Relaxed surfaces of Al2As2MgTe2Zn (Pmc21)

Miller indices refer to the conventional cell with roughly a = 4.2 Å, b = 14.8 Å, c = 6.8 Å. A slab's termination, or an adsorbate's site, needn't be the most stable one. Unless it was free, the lattice is the bulk crystal's, which may come from another functional.

A (010) slab (4 Al, 4 As, 2 Mg, 4 Te and 2 Zn atoms), relaxed in r2SCAN:
16
Lattice="4.1578 0 0 0 6.8522 0 0 0 27.0023" pbc="T T F"
Te 0 0.839 6.924
Zn 0 3.073 8.003
Mg 2.079 0.374 8.662
Te 2.079 4.361 8.848
As 2.079 1.006 11.221
Al 2.079 3.473 11.394
Al 0 0.172 12.324
As 0 4.466 12.354
As 0 1.04 14.648
Al 0 3.598 14.679
Al 2.079 0.047 15.609
As 2.079 4.432 15.781
Te 2.079 0.935 18.154
Mg 2.079 3.8 18.341
Zn 0 6.5 19
Te 0 4.265 20.078
